Relaxed structures from a DFT study of AlH2(N(CH3)3) adsorbed on Al/Rh-terminated RhAl(110)

They can include metastable forms and reference structures, such as a clean host or a free molecule. Learned potentials proposed many of the starting structures, and made any amorphous part.

A slab (Al33C3H11NRh32), relaxed in rev-vdW-DF2 with the first 32 atoms held:
80
Lattice="10.3569 0 0 -3.4523 9.7646 0 0 0 25" pbc="T T F"
Rh 0.863 1.221 6
Al 3.452 1.221 6
Rh 6.042 1.221 6
Al 8.631 1.221 6
Al 0 3.662 6
Rh 2.589 3.662 6
Al 5.178 3.662 6
Rh 7.768 3.662 6
Rh -0.863 6.103 6
Al 1.726 6.103 6
Rh 4.315 6.103 6
Al 6.905 6.103 6
Al -1.726 8.544 6
Rh 0.863 8.544 6
Al 3.452 8.544 6
Rh 6.042 8.544 6
Al 0 0 8.114
Rh 2.589 0 8.114
Al 5.178 0 8.114
Rh 7.768 0 8.114
Rh -0.863 2.441 8.114
Al 1.726 2.441 8.114
Rh 4.315 2.441 8.114
Al 6.905 2.441 8.114
Al -1.726 4.882 8.114
Rh 0.863 4.882 8.114
Al 3.452 4.882 8.114
Rh 6.042 4.882 8.114
Rh -2.589 7.324 8.114
Al 0 7.324 8.114
Rh 2.589 7.324 8.114
Al 5.179 7.324 8.114
Rh 0.858 1.223 10.186
Al 3.446 1.223 10.244
Rh 6.055 1.218 10.187
Rh 2.579 3.668 10.182
Al 5.177 3.662 10.241
Rh 7.771 3.658 10.187
Rh -0.855 6.097 10.184
Rh 4.279 6.125 10.204
Al 6.908 6.098 10.243
Al -1.723 8.543 10.242
Rh 0.897 8.518 10.211
Rh 6.038 8.556 10.18
Al 8.636 1.23 10.252
Al -0.006 3.656 10.262
Al 1.715 6.09 10.262
Al 3.459 8.553 10.272
Rh 4.305 2.461 12.243
Rh 6.034 4.869 12.242
Rh -2.575 7.325 12.243
Rh -0.88 9.757 12.244
Rh 9.475 2.419 12.273
Rh 0.858 4.879 12.268
Al 5.228 7.315 12.338
Rh 4.299 9.736 12.338
Al 5.126 0.061 12.362
Al 1.719 2.426 12.431
Al 3.461 4.869 12.425
Al 8.613 4.873 12.429
Al -0.014 7.332 12.439
Rh 2.588 7.309 12.445
Al 6.893 2.421 12.492
Al 6.889 9.753 12.471
H 2.426 7.071 14.083
Al 3.393 8.746 14.407
H 6.354 7.528 15.01
H 5.215 6.165 15.176
H 2.378 9.499 15.409
C 5.623 7.053 15.679
H 5.813 9.691 15.944
N 4.53 8.005 15.997
H 3.164 6.454 16.459
H 6.133 6.742 16.608
C 5.114 9.211 16.642
H 7.761 0.151 16.888
C 3.584 7.349 16.936
H 2.772 8.045 17.177
H 5.651 8.921 17.561
H 4.116 7.055 17.857

A slab (Al33C3H11NRh32), relaxed in rev-vdW-DF2 with the first 32 atoms held:
80
Lattice="10.3569 0 0 -3.4523 9.7646 0 0 0 25" pbc="T T F"
Rh 0.863 1.221 6
Al 3.452 1.221 6
Rh 6.042 1.221 6
Al 8.631 1.221 6
Al 0 3.662 6
Rh 2.589 3.662 6
Al 5.178 3.662 6
Rh 7.768 3.662 6
Rh -0.863 6.103 6
Al 1.726 6.103 6
Rh 4.315 6.103 6
Al 6.905 6.103 6
Al -1.726 8.544 6
Rh 0.863 8.544 6
Al 3.452 8.544 6
Rh 6.042 8.544 6
Al 0 0 8.114
Rh 2.589 0 8.114
Al 5.178 0 8.114
Rh 7.768 0 8.114
Rh -0.863 2.441 8.114
Al 1.726 2.441 8.114
Rh 4.315 2.441 8.114
Al 6.905 2.441 8.114
Al -1.726 4.882 8.114
Rh 0.863 4.882 8.114
Al 3.452 4.882 8.114
Rh 6.042 4.882 8.114
Rh -2.589 7.324 8.114
Al 0 7.324 8.114
Rh 2.589 7.324 8.114
Al 5.179 7.324 8.114
Rh 0.859 1.225 10.186
Al 3.454 1.219 10.241
Rh 6.049 1.215 10.184
Rh 2.577 3.661 10.18
Al 5.184 3.66 10.243
Rh 7.773 3.66 10.187
Rh -0.856 6.091 10.187
Rh 4.283 6.13 10.204
Al 6.905 6.104 10.241
Al -1.73 8.549 10.244
Rh 0.899 8.521 10.21
Rh 6.033 8.552 10.182
Al 8.635 1.228 10.262
Al -0.007 3.654 10.252
Al 1.72 6.094 10.272
Al 3.461 8.559 10.262
Rh 2.591 0.019 12.244
Rh 4.319 2.427 12.244
Rh 6.051 4.894 12.242
Rh 7.746 7.327 12.244
Rh 7.769 0.007 12.268
Rh -0.848 2.467 12.274
Al 3.477 4.839 12.338
Rh 0.885 4.908 12.341
Al 0.012 0.012 12.431
Al 5.166 0.011 12.438
Al 6.907 2.461 12.429
Rh 2.603 7.331 12.443
Al 5.194 7.32 12.425
Al -0.075 7.353 12.362
Al 1.732 2.46 12.471
Al -1.711 4.901 12.493
H 2.775 7.564 14.08
Al 1.517 6.097 14.408
H 3.605 3.684 15.036
H 4.548 5.194 15.157
H 0.471 6.813 15.407
C 3.838 4.54 15.684
H 1.392 3.547 16.012
N 2.599 5.289 16.004
H 3.657 7.079 16.404
H 4.306 4.172 16.615
C 1.646 4.375 16.688
H 0.732 4.928 16.94
C 2.941 6.417 16.909
H 2.031 6.982 17.144
H 2.106 3.973 17.606
H 3.395 6.028 17.836

A slab (Al33C3H11NRh32), relaxed in rev-vdW-DF2 with the first 32 atoms held:
80
Lattice="10.3569 0 0 -3.4523 9.7646 0 0 0 25" pbc="T T F"
Rh 0.863 1.221 6
Al 3.452 1.221 6
Rh 6.042 1.221 6
Al 8.631 1.221 6
Al 0 3.662 6
Rh 2.589 3.662 6
Al 5.178 3.662 6
Rh 7.768 3.662 6
Rh -0.863 6.103 6
Al 1.726 6.103 6
Rh 4.315 6.103 6
Al 6.905 6.103 6
Al -1.726 8.544 6
Rh 0.863 8.544 6
Al 3.452 8.544 6
Rh 6.042 8.544 6
Al 0 0 8.114
Rh 2.589 0 8.114
Al 5.178 0 8.114
Rh 7.768 0 8.114
Rh -0.863 2.441 8.114
Al 1.726 2.441 8.114
Rh 4.315 2.441 8.114
Al 6.905 2.441 8.114
Al -1.726 4.882 8.114
Rh 0.863 4.882 8.114
Al 3.452 4.882 8.114
Rh 6.042 4.882 8.114
Rh -2.589 7.324 8.114
Al 0 7.324 8.114
Rh 2.589 7.324 8.114
Al 5.179 7.324 8.114
Rh 0.855 1.226 10.184
Al 3.449 1.225 10.243
Rh 6.078 1.199 10.204
Rh 2.586 3.666 10.187
Al 5.179 3.662 10.241
Rh 7.778 3.656 10.182
Rh -0.858 6.1 10.186
Rh 4.302 6.106 10.187
Al 6.91 6.1 10.244
Al -1.729 8.545 10.242
Rh 0.866 8.532 10.179
Rh 6.007 8.57 10.211
Al 8.641 1.233 10.263
Al 0.006 3.668 10.262
Al 1.72 6.093 10.252
Al 3.446 8.535 10.272
Rh 4.323 2.454 12.242
Rh 6.052 4.863 12.244
Rh -2.572 7.331 12.244
Rh -0.877 9.764 12.244
Al 5.13 0.008 12.337
Rh -0.857 2.445 12.268
Rh 0.882 4.905 12.273
Rh 2.605 7.352 12.338
Rh 7.769 0.013 12.445
Al 1.744 2.45 12.429
Al 6.897 2.454 12.425
Al -1.719 4.898 12.431
Al 5.231 7.262 12.362
Al -3.438 9.756 12.439
Al 3.464 4.902 12.492
Al 0.015 7.335 12.471
H 7.918 0.254 14.084
Al 3.513 8.339 14.408
H 0.559 9.57 15.012
H 5.161 1.159 15.181
H 4.528 7.582 15.408
C 4.746 0.274 15.682
H 1.086 7.4 15.939
N 2.378 9.079 16
H 7.209 0.854 16.465
H 4.236 0.588 16.611
C 1.785 7.875 16.641
H 2.586 7.165 16.887
C 3.328 9.726 16.942
H 4.135 9.024 17.183
H 1.247 8.165 17.559
H 6.249 0.259 17.862

A slab (Al33C3H11NRh32), relaxed in rev-vdW-DF2 with the first 32 atoms held:
80
Lattice="10.3569 0 0 -3.4523 9.7646 0 0 0 25" pbc="T T F"
Rh 0.863 1.221 6
Al 3.452 1.221 6
Rh 6.042 1.221 6
Al 8.631 1.221 6
Al 0 3.662 6
Rh 2.589 3.662 6
Al 5.178 3.662 6
Rh 7.768 3.662 6
Rh -0.863 6.103 6
Al 1.726 6.103 6
Rh 4.315 6.103 6
Al 6.905 6.103 6
Al -1.726 8.544 6
Rh 0.863 8.544 6
Al 3.452 8.544 6
Rh 6.042 8.544 6
Al 0 0 8.114
Rh 2.589 0 8.114
Al 5.178 0 8.114
Rh 7.768 0 8.114
Rh -0.863 2.441 8.114
Al 1.726 2.441 8.114
Rh 4.315 2.441 8.114
Al 6.905 2.441 8.114
Al -1.726 4.882 8.114
Rh 0.863 4.882 8.114
Al 3.452 4.882 8.114
Rh 6.042 4.882 8.114
Rh -2.589 7.324 8.114
Al 0 7.324 8.114
Rh 2.589 7.324 8.114
Al 5.179 7.324 8.114
Rh 0.899 1.197 10.211
Rh 6.032 1.228 10.182
Al 8.627 1.225 10.244
Al 0.002 3.66 10.242
Rh 2.597 3.656 10.184
Rh 7.763 3.666 10.186
Rh -0.875 6.102 10.179
Al 1.732 6.101 10.243
Rh 4.32 6.102 10.187
Al 3.453 8.545 10.241
Rh 6.049 8.532 10.187
Rh 0.831 8.571 10.204
Al 3.461 1.235 10.263
Al 5.182 3.669 10.262
Al 6.897 6.094 10.252
Al -1.732 8.535 10.272
Rh 7.746 0.004 12.243
Rh -0.862 2.46 12.244
Rh 0.867 4.869 12.244
Rh 2.599 7.336 12.242
Rh 4.317 2.448 12.268
Rh 6.056 4.908 12.273
Rh -2.567 7.348 12.338
Al 0.024 7.28 12.338
Rh 2.601 0.006 12.446
Al 10.282 0.029 12.362
Al 1.713 2.452 12.439
Al 6.917 2.453 12.431
Al 3.455 4.902 12.429
Al 1.741 9.762 12.424
Al -1.72 4.901 12.47
Al 5.194 7.341 12.492
H 2.777 0.227 14.086
Al -1.939 8.532 14.409
H 0.238 6.185 15.005
H 1.106 7.732 15.194
H -2.994 9.233 15.407
C 0.418 7.03 15.685
H -1.985 5.916 15.914
N -0.862 7.71 16.001
H 0.099 9.533 16.492
C -1.789 6.73 16.625
H 0.883 6.653 16.613
H 7.622 7.231 16.868
C -0.59 8.816 16.956
H -1.531 9.325 17.198
H -1.338 6.319 17.544
H -0.132 8.411 17.875

A slab (Al33C3H11NRh32), relaxed in rev-vdW-DF2 with the first 32 atoms held:
80
Lattice="10.3569 0 0 -3.4523 9.7646 0 0 0 25" pbc="T T F"
Rh 0.863 1.221 6
Al 3.452 1.221 6
Rh 6.042 1.221 6
Al 8.631 1.221 6
Al 0 3.662 6
Rh 2.589 3.662 6
Al 5.178 3.662 6
Rh 7.768 3.662 6
Rh -0.863 6.103 6
Al 1.726 6.103 6
Rh 4.315 6.103 6
Al 6.905 6.103 6
Al -1.726 8.544 6
Rh 0.863 8.544 6
Al 3.452 8.544 6
Rh 6.042 8.544 6
Al 0 0 8.114
Rh 2.589 0 8.114
Al 5.178 0 8.114
Rh 7.768 0 8.114
Rh -0.863 2.441 8.114
Al 1.726 2.441 8.114
Rh 4.315 2.441 8.114
Al 6.905 2.441 8.114
Al -1.726 4.882 8.114
Rh 0.863 4.882 8.114
Al 3.452 4.882 8.114
Rh 6.042 4.882 8.114
Rh -2.589 7.324 8.114
Al 0 7.324 8.114
Rh 2.589 7.324 8.114
Al 5.179 7.324 8.114
Rh 0.83 1.248 10.213
Al 3.451 1.221 10.246
Rh 6.077 1.187 10.214
Rh 7.811 3.639 10.214
Al 0.021 3.689 10.242
Rh 2.587 3.665 10.183
Al 5.17 3.668 10.242
Rh -0.862 6.104 10.181
Rh 4.312 6.105 10.182
Al 6.904 6.105 10.246
Al -1.724 8.543 10.244
Rh 0.862 8.543 10.181
Al 3.434 8.515 10.243
Rh 6.004 8.567 10.213
Al 8.634 1.218 10.259
Al 1.725 6.104 10.257
Rh 2.594 0.001 12.253
Rh 4.287 2.448 12.259
Al 6.784 2.526 12.299
Rh 0.863 4.894 12.263
Rh 6.026 4.907 12.258
Rh -2.588 7.319 12.253
Rh 2.579 7.32 12.264
Al 5.126 0.001 12.417
Al 1.766 2.441 12.42
Rh -0.836 2.478 12.419
Al -1.744 4.932 12.415
Al 5.192 7.286 12.42
Al -3.377 9.712 12.366
Rh 4.29 9.728 12.42
Al 3.448 4.886 12.468
Al -0.007 7.329 12.466
H -0.507 2.583 14.081
H 4.312 9.382 14.082
Al 8.367 1.408 14.159
H 7.051 3.72 15.526
H 5.753 1.664 15.596
N 7.826 1.808 16.042
H 8.765 3.718 16.03
H 6.506 0.143 16.155
C 7.775 3.289 16.233
C 6.475 1.23 16.304
H -0.536 1.636 16.744
H 8.865 0.119 16.799
C 8.832 1.206 16.957
H 6.174 1.462 17.338
H 7.471 3.511 17.269
H 8.56 1.416 18.004
